Relaxed structures: Fm-3m GeTe(100) on Pm-3m BaSnO3(100)

5 cells of GeTe(100) on 5 of BaSnO3(100), with [03-1] along [012]; the film is strained by −1.9% and −1.9% in the plane and +0.1% along its normal. The learned potential PET-MAD placed the film on the substrate, for up to three pairs of terminations. DFT then relaxed up to 6 Å on each side of the interface, with the rest of the substrate held and the rest of the film rigid, and the same atoms of each slab alone.

The interface (25 Ba, 40 Ge, 75 O, 25 Sn and 40 Te atoms), relaxed in r2SCAN+rVV10:
205
Lattice="4.1233 8.2465 0 -8.2465 4.1233 0 0 0 56" pbc="T T F"
O -2.065 2.06 6.792
O -6.188 6.183 6.792
O -2.065 6.183 6.792
O 2.059 6.183 6.792
O -2.065 10.307 6.792
Ba -8.245 4.122 6.916
Ba -4.122 4.122 6.916
Ba 0.001 4.122 6.916
Ba -4.122 8.245 6.916
Ba 0.001 8.245 6.916
Sn -2.063 2.059 8.831
Sn -6.186 6.183 8.831
Sn -2.063 6.183 8.831
Sn 2.061 6.183 8.831
Sn -2.063 10.306 8.831
O 0 2.06 8.852
O -6.184 4.122 8.852
O -2.061 4.122 8.852
O -4.123 6.183 8.852
O 0 6.183 8.852
O -6.184 8.245 8.852
O -2.061 8.245 8.852
O 2.062 8.245 8.852
O -4.123 10.307 8.852
O 0 10.307 8.852
O -2.063 2.062 10.902
Ba -4.126 4.12 10.931
Ba -0.003 4.12 10.931
O -6.186 6.185 10.902
O -2.063 6.185 10.902
O 2.061 6.185 10.902
Ba -4.126 8.244 10.931
Ba -0.002 8.244 10.931
Ba 4.121 8.244 10.931
O -2.063 10.309 10.902
O -4.123 2.062 12.965
Sn -2.062 2.062 12.965
O 0 2.062 12.965
O -6.185 4.123 12.965
O -2.062 4.123 12.965
O 2.062 4.123 12.965
Sn -6.185 6.185 12.965
O -4.123 6.185 12.965
Sn -2.062 6.185 12.965
O 0 6.185 12.965
Sn 2.062 6.185 12.965
O -2.062 8.247 12.965
O 2.062 8.246 12.965
O -4.123 10.308 12.965
Sn -2.062 10.308 12.965
Ba 0 0 15.027
O -2.062 2.062 15.027
Ba -4.123 4.123 15.027
Ba 0 4.123 15.027
O -6.185 6.185 15.027
O -2.062 6.185 15.027
O 2.062 6.185 15.027
Ba -4.123 8.246 15.027
Ba 0 8.246 15.027
O -2.062 10.308 15.027
O -4.123 2.062 17.088
Sn -2.062 2.062 17.088
O 0 2.062 17.088
O -6.185 4.123 17.088
O -2.062 4.123 17.088
O 2.062 4.123 17.088
Sn -6.185 6.185 17.088
O -4.123 6.185 17.088
Sn -2.062 6.185 17.088
O 0 6.185 17.088
Sn 2.062 6.185 17.088
O -2.062 8.247 17.088
O 2.062 8.246 17.088
O -4.123 10.308 17.088
Sn -2.062 10.308 17.088
Ba 0 0 19.15
O -2.062 2.062 19.15
Ba -4.123 4.123 19.15
Ba 0 4.123 19.15
O -6.185 6.185 19.15
O -2.062 6.185 19.15
O 2.062 6.185 19.15
Ba -4.123 8.246 19.15
Ba 0 8.246 19.15
O -2.062 10.308 19.15
O -2.079 4.122 21.13
Sn -2.054 2.08 21.203
O 0.005 2.05 21.165
O -6.163 4.119 21.167
O 2.035 4.124 21.223
Sn -6.184 6.185 21.193
O -4.131 6.222 21.191
Sn -2.073 6.168 21.222
O -0.003 6.179 21.236
Sn 2.061 6.185 21.22
O 2.063 8.258 21.226
O -4.122 10.297 21.175
Sn -2.055 10.303 21.225
O 0.007 10.297 21.238
O -2.04 8.235 21.27
Ba -4.166 4.126 23.241
Ba 0.034 4.141 23.244
Ba -4.118 12.35 23.154
O -1.935 2.228 23.273
O -2.144 5.959 23.286
O -6.207 6.098 23.252
O 2.133 6.21 23.296
Ba 0.01 8.225 23.258
Ba -4.129 8.27 23.265
O -2.141 10.417 23.302
O -4.062 2.107 25.005
O -0.075 6.159 25.04
O -2.133 8.224 24.994
O -6.143 8.216 25.12
Sn -2.093 2.059 25.302
O -4.113 6.076 25.304
Sn -6.131 6.243 25.29
O 2.287 8.283 25.266
O -0.006 1.888 25.422
Sn 1.96 6.143 25.399
Sn -2.074 6.246 25.35
Sn -1.969 10.21 25.402
O -6.435 4.218 25.512
O -4.101 10.613 25.468
O -2.024 4.065 25.958
Ge -8.205 4.135 26.429
Ge -2.008 4.002 27.914
Ge -1.264 9.905 28.032
Ge 1.452 6.179 28.095
Te -1.456 6.787 28.256
Te 1.489 9.297 28.305
Te 1.075 3.437 28.378
Te -4.787 4.331 28.422
Ge -4.374 7.348 28.643
Te -4.013 10.066 28.692
Ge 1.757 9.265 31.149
Ge 0.923 3.454 31.192
Ge -4.799 4.242 31.17
Te -1.874 3.826 31.424
Te -7.642 4.66 31.416
Te 1.42 6.31 31.369
Ge -1.482 6.733 31.414
Te -4.334 7.103 31.415
Te -1.067 9.59 31.443
Ge -3.983 10.107 31.398
Te 1.014 3.393 34.394
Ge -1.872 3.806 34.394
Te -4.759 4.218 34.394
Ge -7.645 4.63 34.394
Ge 1.426 6.28 34.394
Te -1.46 6.692 34.394
Ge -4.346 7.104 34.394
Te 1.839 9.166 34.394
Ge -1.048 9.578 34.394
Te -3.934 9.991 34.394
Ge 1.014 3.393 37.371
Te -1.872 3.806 37.371
Ge -4.759 4.218 37.371
Te -7.645 4.63 37.371
Te 1.426 6.28 37.371
Ge -1.46 6.692 37.371
Te -4.346 7.104 37.371
Ge 1.839 9.166 37.371
Te -1.048 9.578 37.371
Ge -3.934 9.991 37.371
Te 1.014 3.393 40.347
Ge -1.872 3.806 40.347
Te -4.759 4.218 40.347
Ge -7.645 4.63 40.347
Ge 1.426 6.28 40.347
Te -1.46 6.692 40.347
Ge -4.346 7.104 40.347
Te 1.839 9.166 40.347
Ge -1.048 9.578 40.347
Te -3.934 9.991 40.347
Ge 1.014 3.393 43.324
Te -1.872 3.806 43.324
Ge -4.759 4.218 43.324
Te -7.645 4.63 43.324
Te 1.426 6.28 43.324
Ge -1.46 6.692 43.324
Te -4.346 7.104 43.324
Ge 1.839 9.166 43.324
Te -1.048 9.578 43.324
Ge -3.934 9.991 43.324
Te 1.052 3.341 46.323
Te -4.721 4.165 46.323
Te -1.422 6.639 46.323
Te 1.876 9.113 46.323
Te -3.896 9.938 46.323
Ge -1.911 3.856 46.444
Ge -7.684 4.68 46.444
Ge 1.388 6.33 46.444
Ge -4.385 7.154 46.444
Ge -1.086 9.628 46.444
Ge 0.943 3.517 49.101
Ge -4.83 4.342 49.101
Ge -1.531 6.816 49.101
Ge 1.767 9.29 49.101
Ge -4.005 10.114 49.101
Te -1.822 3.734 49.305
Te -7.594 4.559 49.305
Te 1.477 6.208 49.305
Te -4.295 7.033 49.305
Te -0.997 9.507 49.305

The strained slab of Fm-3m GeTe(100) alone (40 Ge and 40 Te atoms), relaxed in r2SCAN+rVV10:
80
Lattice="4.1233 8.2465 0 -8.2465 4.1233 0 0 0 34.56" pbc="T T F"
Te 1.022 3.366 6.785
Te -4.753 4.193 6.785
Te -1.452 6.663 6.786
Te 1.843 9.136 6.786
Te -3.926 9.962 6.785
Ge -1.891 3.804 7.023
Ge -7.664 4.631 7.021
Ge 1.41 6.278 7.02
Ge -4.363 7.106 7.021
Ge -1.065 9.581 7.02
Ge 1.004 3.393 9.665
Ge -4.768 4.216 9.665
Ge -1.471 6.69 9.666
Ge 1.828 9.166 9.665
Ge -3.944 9.989 9.664
Te -1.868 3.789 9.804
Te -7.64 4.614 9.803
Te 1.43 6.265 9.802
Te -4.343 7.087 9.803
Te -1.044 9.561 9.802
Te 1.014 3.381 12.818
Ge -1.872 3.793 12.818
Te -4.758 4.206 12.818
Ge -7.644 4.618 12.818
Ge 1.427 6.267 12.818
Te -1.46 6.68 12.818
Ge -4.346 7.092 12.818
Te 1.839 9.154 12.818
Ge -1.047 9.566 12.818
Te -3.934 9.978 12.818
Ge 1.014 3.381 15.794
Te -1.872 3.793 15.794
Ge -4.758 4.206 15.794
Te -7.644 4.618 15.794
Te 1.427 6.267 15.794
Ge -1.46 6.68 15.794
Te -4.346 7.092 15.794
Ge 1.839 9.154 15.794
Te -1.047 9.566 15.794
Ge -3.934 9.978 15.794
Te 1.014 3.381 18.771
Ge -1.872 3.793 18.771
Te -4.758 4.206 18.771
Ge -7.644 4.618 18.771
Ge 1.427 6.267 18.771
Te -1.46 6.68 18.771
Ge -4.346 7.092 18.771
Te 1.839 9.154 18.771
Ge -1.047 9.566 18.771
Te -3.934 9.978 18.771
Ge 1.014 3.381 21.747
Te -1.872 3.793 21.747
Ge -4.758 4.206 21.747
Te -7.644 4.618 21.747
Te 1.427 6.267 21.747
Ge -1.46 6.68 21.747
Te -4.346 7.092 21.747
Ge 1.839 9.154 21.747
Te -1.047 9.566 21.747
Ge -3.934 9.978 21.747
Te 1.052 3.328 24.747
Te -4.721 4.153 24.747
Te -1.422 6.627 24.747
Te 1.877 9.101 24.747
Te -3.896 9.926 24.747
Ge -1.91 3.843 24.868
Ge -7.683 4.668 24.868
Ge 1.388 6.317 24.868
Ge -4.384 7.142 24.868
Ge -1.086 9.616 24.868
Ge 0.943 3.505 27.524
Ge -4.829 4.329 27.524
Ge -1.531 6.803 27.524
Ge 1.768 9.277 27.524
Ge -4.005 10.102 27.524
Te -1.821 3.722 27.729
Te -7.594 4.547 27.729
Te 1.478 6.196 27.729
Te -4.295 7.021 27.729
Te -0.996 9.495 27.729

The interface (25 Ba, 40 Ge, 75 O, 25 Sn and 40 Te atoms), relaxed in r2SCAN+rVV10:
205
Lattice="4.1233 8.2465 0 -8.2465 4.1233 0 0 0 56" pbc="T T F"
Sn -2.063 2.06 6.727
O -0.001 2.059 6.709
O -6.182 4.122 6.709
O -2.059 4.122 6.709
Sn -6.187 6.184 6.727
O -4.124 6.182 6.709
Sn -2.063 6.184 6.727
O -0.001 6.182 6.709
Sn 2.06 6.184 6.727
O -6.182 8.245 6.709
O -2.059 8.245 6.709
O 2.064 8.245 6.709
O -4.124 10.306 6.709
Sn -2.063 10.307 6.727
O -0.001 10.306 6.709
Ba -4.125 4.12 8.7
Ba -0.002 4.12 8.7
Ba -4.125 8.243 8.7
Ba -0.002 8.243 8.7
Ba 4.122 8.243 8.7
O -2.062 2.061 8.753
O -6.185 6.184 8.753
O -2.062 6.184 8.753
O 2.062 6.184 8.753
O -2.062 10.307 8.753
O -4.123 2.061 10.809
Sn -2.061 2.06 10.815
O 0.001 2.061 10.809
O -6.183 4.122 10.81
O -2.059 4.122 10.81
Sn -6.184 6.183 10.815
O -4.123 6.184 10.809
Sn -2.061 6.183 10.815
O 0.001 6.184 10.809
Sn 2.062 6.183 10.815
O -6.183 8.245 10.81
O -2.059 8.245 10.81
O 2.064 8.245 10.81
O -4.122 10.308 10.809
Sn -2.061 10.306 10.815
Ba 0 0 12.87
O -2.062 2.062 12.87
Ba -4.123 4.123 12.87
Ba 0 4.123 12.87
O -6.185 6.185 12.87
O -2.062 6.185 12.87
O 2.062 6.185 12.87
Ba -4.123 8.246 12.87
Ba 0 8.246 12.87
O -2.062 10.308 12.87
O -4.123 2.062 14.932
Sn -2.062 2.062 14.932
O 0 2.062 14.932
O -6.185 4.123 14.932
O -2.062 4.123 14.932
O 2.062 4.123 14.932
Sn -6.185 6.185 14.932
O -4.123 6.185 14.932
Sn -2.062 6.185 14.932
O 0 6.185 14.932
Sn 2.062 6.185 14.932
O -2.062 8.247 14.932
O 2.062 8.246 14.932
O -4.123 10.308 14.932
Sn -2.062 10.308 14.932
Ba 0 0 16.993
O -2.062 2.062 16.993
Ba -4.123 4.123 16.993
Ba 0 4.123 16.993
O -6.185 6.185 16.993
O -2.062 6.185 16.993
O 2.062 6.185 16.993
Ba -4.123 8.246 16.993
Ba 0 8.246 16.993
O -2.062 10.308 16.993
O -4.123 2.062 19.055
Sn -2.062 2.062 19.055
O 0 2.062 19.055
O -6.185 4.123 19.055
O -2.062 4.123 19.055
O 2.062 4.123 19.055
Sn -6.185 6.185 19.055
O -4.123 6.185 19.055
Sn -2.062 6.185 19.055
O 0 6.185 19.055
Sn 2.062 6.185 19.055
O -2.062 8.247 19.055
O 2.062 8.246 19.055
O -4.123 10.308 19.055
Sn -2.062 10.308 19.055
Ba -0.012 0.012 21.093
O -2.112 2.045 21.113
Ba -4.11 4.135 21.093
Ba 0.001 4.122 21.102
O -6.169 6.132 21.114
O -2.077 6.237 21.113
O 2.117 6.2 21.114
Ba -4.136 8.233 21.093
Ba 0.013 8.233 21.093
O -2.063 10.309 21.12
O 0.009 2.043 23.089
O -2.077 4.115 23.085
O -4.122 6.184 23.143
O -0.006 6.202 23.087
O 2.064 8.246 23.144
O -6.166 8.253 23.09
Sn -2.067 2.059 23.18
Sn -6.182 6.178 23.182
Sn -2.063 6.191 23.179
Sn 2.069 6.186 23.182
Sn -2.061 10.307 23.164
O -6.165 4.08 23.3
O -2.08 8.287 23.295
O -4.08 10.326 23.303
O -0.041 10.287 23.292
Ba -0.002 4.124 25.082
Ba -0.049 0.104 25.184
O -1.992 2.073 25.187
Ba -4.017 4.172 25.18
O -2.05 6.113 25.187
O 1.99 6.176 25.19
O -6.192 6.254 25.19
Ba 0.051 8.139 25.182
Ba -4.228 8.194 25.186
O -2.05 10.302 25.628
Ge -2.03 10.286 27.442
Te -3.247 1.632 28.407
Te -5.736 4.906 28.406
Te -2.393 7.392 28.398
Te -4.881 10.661 28.4
Te 0.059 4.082 28.547
Ge -0.457 1.24 28.636
Ge -2.805 4.593 28.629
Ge 0.553 6.941 28.627
Ge -5.347 7.708 28.633
Ge -2.393 7.46 31.24
Ge 0.806 9.884 31.25
Ge -5.743 4.839 31.26
Ge -4.822 10.659 31.254
Te -0.369 1.192 31.389
Ge 0.053 4.088 31.421
Te -2.834 4.516 31.385
Te 0.487 6.981 31.388
Te -5.291 7.783 31.39
Te -2 10.271 31.472
Ge -0.354 1.21 34.407
Te -3.241 1.623 34.407
Te 0.058 4.096 34.407
Ge -2.828 4.509 34.407
Te -5.715 4.921 34.407
Ge 0.47 6.983 34.407
Te -2.416 7.395 34.407
Ge -5.302 7.807 34.407
Ge -2.004 10.281 34.407
Te -4.89 10.694 34.407
Te -0.354 1.21 37.383
Ge -3.241 1.623 37.383
Ge 0.058 4.096 37.383
Te -2.828 4.509 37.383
Ge -5.715 4.921 37.383
Te 0.47 6.983 37.383
Ge -2.416 7.395 37.383
Te -5.302 7.807 37.383
Te -2.004 10.281 37.383
Ge -4.89 10.694 37.383
Ge -0.354 1.21 40.36
Te -3.241 1.623 40.36
Te 0.058 4.096 40.36
Ge -2.828 4.509 40.36
Te -5.715 4.921 40.36
Ge 0.47 6.983 40.36
Te -2.416 7.395 40.36
Ge -5.302 7.807 40.36
Ge -2.004 10.281 40.36
Te -4.89 10.694 40.36
Te -0.354 1.21 43.336
Ge -3.241 1.623 43.336
Ge 0.058 4.096 43.336
Te -2.828 4.509 43.336
Ge -5.715 4.921 43.336
Te 0.47 6.983 43.336
Ge -2.416 7.395 43.336
Te -5.302 7.807 43.336
Te -2.004 10.281 43.336
Ge -4.89 10.694 43.336
Te 0.096 4.044 46.336
Te -5.677 4.868 46.336
Te -2.378 7.342 46.336
Te 0.92 9.816 46.336
Te -4.852 10.641 46.336
Ge -0.393 1.26 46.457
Ge -2.867 4.559 46.457
Ge 0.432 7.032 46.457
Ge -5.341 7.857 46.457
Ge -2.042 10.331 46.457
Ge -3.312 1.746 49.113
Ge -0.013 4.22 49.113
Ge -5.786 5.045 49.113
Ge 3.285 6.694 49.113
Ge -2.487 7.519 49.113
Te -0.303 1.139 49.318
Te -2.777 4.437 49.318
Te 0.521 6.911 49.318
Te -5.252 7.736 49.318
Te -1.953 10.21 49.318
